Relaxed structures: P42/mnm TiO2(100) on Pnma PbCl2(001)

5 cells of TiO2(100) on 2 of PbCl2(001), with [010] along [010]; the film is strained by +2.4% and −1.4% in the plane and −0.4% along its normal. The learned potential PET-MAD placed the film on the substrate, for up to three pairs of terminations. DFT then relaxed up to 6 Å on each side of the interface, with the rest of the substrate held and the rest of the film rigid, and the same atoms of each slab alone.

The interface (32 Cl, 80 O, 16 Pb and 40 Ti atoms), relaxed in r2SCAN+rVV10:
168
Lattice="4.524 0 0 0 15.1339 0 0 0 50.4" pbc="T T F"
Cl 3.391 7.47 6.983
Cl 3.391 15.037 6.983
Cl 1.132 2.604 7.637
Cl 1.132 10.171 7.637
Pb 1.129 5.754 7.739
Pb 1.129 13.321 7.739
Pb 3.393 1.765 9.171
Cl 3.39 4.725 9.175
Pb 3.393 9.331 9.171
Cl 3.39 12.292 9.175
Cl 1.132 7.31 9.96
Cl 1.132 14.877 9.96
Cl 1.133 3.644 11.573
Cl 1.133 11.211 11.573
Pb 3.393 5.584 12.152
Pb 3.393 13.151 12.152
Cl 3.393 1.077 12.35
Cl 3.393 8.643 12.35
Cl 1.131 6.49 13.708
Cl 1.131 14.057 13.708
Pb 1.131 1.983 13.905
Pb 1.131 9.55 13.905
Cl 3.393 3.947 14.497
Cl 3.393 11.514 14.497
Cl 3.393 0.163 16.087
Cl 3.393 7.73 16.087
Pb 1.131 5.766 16.679
Pb 1.131 13.333 16.679
Cl 1.131 2.707 16.877
Cl 1.131 10.274 16.877
Cl 3.393 4.86 18.235
Cl 3.393 12.427 18.235
Pb 3.393 1.801 18.432
Pb 3.393 9.368 18.432
Cl 1.134 7.399 19.026
Cl 1.13 14.961 18.991
Cl 1.125 3.523 20.593
Cl 1.14 11.037 20.606
Pb 3.367 5.609 21.187
Pb 3.399 13.123 21.198
Cl 3.38 0.95 21.332
Cl 3.398 8.493 21.47
Cl 1.132 13.968 22.691
Cl 1.109 6.207 22.786
Pb 1.133 1.785 22.905
Pb 1.141 9.578 22.986
Cl 3.44 11.387 23.543
Cl 3.395 3.268 24.11
O 1.409 1.433 25.523
O 1.492 7.59 25.546
O 1.378 10.498 25.578
O 1.411 13.578 25.597
O 1.274 4.555 25.653
Ti 2.01 3.035 26.354
Ti 1.947 6.04 26.496
Ti 1.96 12.057 26.456
Ti 1.971 15.081 26.521
Ti 1.983 9.044 26.585
O 3.142 4.531 27.231
O 3.147 1.464 27.255
O 3.147 7.537 27.319
O 3.155 10.558 27.271
O 3.156 13.573 27.272
O 0.812 2.984 27.835
O 0.796 6.053 27.895
O 0.786 9.037 27.927
O 0.804 12.063 27.868
O 0.797 15.097 27.889
Ti 4.3 1.51 28.692
Ti 4.327 4.477 28.679
Ti 4.304 10.574 28.736
Ti 4.276 13.601 28.747
Ti 4.258 7.515 28.794
O 3.477 3.006 29.582
O 3.469 5.993 29.615
O 3.46 9.062 29.627
O 3.472 12.074 29.612
O 3.47 15.105 29.605
O 1.216 1.484 30.138
O 1.212 4.505 30.13
O 1.208 10.566 30.143
O 1.214 13.584 30.136
O 1.209 7.533 30.152
Ti 2.06 2.99 31.027
Ti 2.06 6.017 31.027
Ti 2.06 9.043 31.027
Ti 2.06 12.07 31.027
Ti 2.06 15.097 31.027
O 2.938 1.48 31.926
O 2.938 4.507 31.926
O 2.938 7.534 31.926
O 2.938 10.56 31.926
O 2.938 13.587 31.926
O 0.674 2.997 32.413
O 0.674 6.024 32.413
O 0.674 9.051 32.413
O 0.674 12.077 32.413
O 0.674 15.104 32.413
Ti 4.322 1.478 33.312
Ti 4.322 4.505 33.312
Ti 4.322 7.531 33.312
Ti 4.322 10.558 33.312
Ti 4.322 13.585 33.312
O 3.444 2.988 34.213
O 3.444 6.015 34.213
O 3.444 9.042 34.213
O 3.444 12.068 34.213
O 3.444 15.095 34.213
O 1.184 1.473 34.698
O 1.184 4.499 34.698
O 1.184 7.526 34.698
O 1.184 10.553 34.698
O 1.184 13.58 34.698
Ti 2.06 2.99 35.598
Ti 2.06 6.017 35.598
Ti 2.06 9.043 35.598
Ti 2.06 12.07 35.598
Ti 2.06 15.097 35.598
O 2.938 1.48 36.497
O 2.938 4.507 36.497
O 2.938 7.534 36.497
O 2.938 10.56 36.497
O 2.938 13.587 36.497
O 0.674 2.997 36.984
O 0.674 6.024 36.984
O 0.674 9.051 36.984
O 0.674 12.077 36.984
O 0.674 15.104 36.984
Ti 4.322 1.478 37.883
Ti 4.322 4.505 37.883
Ti 4.322 7.531 37.883
Ti 4.322 10.558 37.883
Ti 4.322 13.585 37.883
O 3.496 2.995 38.784
O 3.496 6.022 38.784
O 3.496 9.049 38.784
O 3.496 12.076 38.784
O 3.496 15.102 38.784
O 1.223 1.482 39.297
O 1.223 4.509 39.297
O 1.223 7.535 39.297
O 1.223 10.562 39.297
O 1.223 13.589 39.297
Ti 2.02 2.995 40.178
Ti 2.02 6.022 40.178
Ti 2.02 9.048 40.178
Ti 2.02 12.075 40.178
Ti 2.02 15.102 40.178
O 3.052 1.48 41.053
O 3.052 4.507 41.053
O 3.052 7.534 41.053
O 3.052 10.561 41.053
O 3.052 13.587 41.053
O 0.898 2.997 41.636
O 0.898 6.024 41.636
O 0.898 9.05 41.636
O 0.898 12.077 41.636
O 0.898 15.104 41.636
Ti 4.226 1.473 42.432
Ti 4.226 4.5 42.432
Ti 4.226 7.527 42.432
Ti 4.226 10.554 42.432
Ti 4.226 13.581 42.432
O 3.726 2.992 43.374
O 3.726 6.019 43.374
O 3.726 9.046 43.374
O 3.726 12.072 43.374
O 3.726 15.099 43.374

The strained slab of P42/mnm TiO2(100) alone (80 O and 40 Ti atoms), relaxed in r2SCAN+rVV10:
120
Lattice="4.524 0 0 0 15.1339 0 0 0 32" pbc="T T F"
O 1.439 1.488 7.083
O 1.439 4.515 7.083
O 1.439 7.542 7.083
O 1.439 10.569 7.083
O 1.439 13.595 7.083
Ti 1.943 3.001 8.021
Ti 1.943 6.027 8.021
Ti 1.943 9.054 8.021
Ti 1.943 12.081 8.021
Ti 1.943 15.108 8.021
O 3.128 1.49 8.825
O 3.128 4.516 8.825
O 3.128 7.543 8.825
O 3.128 10.57 8.825
O 3.128 13.597 8.825
O 0.769 3.002 9.408
O 0.769 6.029 9.408
O 0.769 9.056 9.408
O 0.769 12.082 9.408
O 0.769 15.109 9.408
Ti 4.266 1.488 10.274
Ti 4.266 4.515 10.274
Ti 4.266 7.541 10.274
Ti 4.266 10.568 10.274
Ti 4.266 13.595 10.274
O 3.457 3.002 11.158
O 3.457 6.029 11.158
O 3.457 9.056 11.158
O 3.457 12.082 11.158
O 3.457 15.109 11.158
O 1.2 1.489 11.676
O 1.2 4.516 11.676
O 1.2 7.543 11.676
O 1.2 10.569 11.676
O 1.2 13.596 11.676
Ti 2.039 2.998 12.57
Ti 2.039 6.025 12.57
Ti 2.039 9.052 12.57
Ti 2.039 12.079 12.57
Ti 2.039 15.105 12.57
O 2.917 1.489 13.469
O 2.917 4.515 13.469
O 2.917 7.542 13.469
O 2.917 10.569 13.469
O 2.917 13.596 13.469
O 0.653 3.005 13.957
O 0.653 6.032 13.957
O 0.653 9.059 13.957
O 0.653 12.086 13.957
O 0.653 15.113 13.957
Ti 4.301 1.486 14.855
Ti 4.301 4.513 14.855
Ti 4.301 7.54 14.855
Ti 4.301 10.566 14.855
Ti 4.301 13.593 14.855
O 3.423 2.997 15.756
O 3.423 6.023 15.756
O 3.423 9.05 15.756
O 3.423 12.077 15.756
O 3.423 15.104 15.756
O 1.163 1.481 16.241
O 1.163 4.508 16.241
O 1.163 7.535 16.241
O 1.163 10.561 16.241
O 1.163 13.588 16.241
Ti 2.039 2.998 17.142
Ti 2.039 6.025 17.142
Ti 2.039 9.052 17.142
Ti 2.039 12.079 17.142
Ti 2.039 15.105 17.142
O 2.917 1.489 18.041
O 2.917 4.515 18.041
O 2.917 7.542 18.041
O 2.917 10.569 18.041
O 2.917 13.596 18.041
O 0.653 3.005 18.528
O 0.653 6.032 18.528
O 0.653 9.059 18.528
O 0.653 12.086 18.528
O 0.653 15.113 18.528
Ti 4.301 1.486 19.426
Ti 4.301 4.513 19.426
Ti 4.301 7.54 19.426
Ti 4.301 10.566 19.426
Ti 4.301 13.593 19.426
O 3.475 3.004 20.328
O 3.475 6.03 20.328
O 3.475 9.057 20.328
O 3.475 12.084 20.328
O 3.475 15.111 20.328
O 1.202 1.49 20.84
O 1.202 4.517 20.84
O 1.202 7.544 20.84
O 1.202 10.571 20.84
O 1.202 13.597 20.84
Ti 1.999 3.003 21.722
Ti 1.999 6.03 21.722
Ti 1.999 9.057 21.722
Ti 1.999 12.084 21.722
Ti 1.999 15.11 21.722
O 3.031 1.489 22.596
O 3.031 4.515 22.596
O 3.031 7.542 22.596
O 3.031 10.569 22.596
O 3.031 13.596 22.596
O 0.877 3.005 23.179
O 0.877 6.032 23.179
O 0.877 9.059 23.179
O 0.877 12.086 23.179
O 0.877 15.113 23.179
Ti 4.205 1.482 23.976
Ti 4.205 4.509 23.976
Ti 4.205 7.535 23.976
Ti 4.205 10.562 23.976
Ti 4.205 13.589 23.976
O 3.705 3 24.917
O 3.705 6.027 24.917
O 3.705 9.054 24.917
O 3.705 12.081 24.917
O 3.705 15.107 24.917
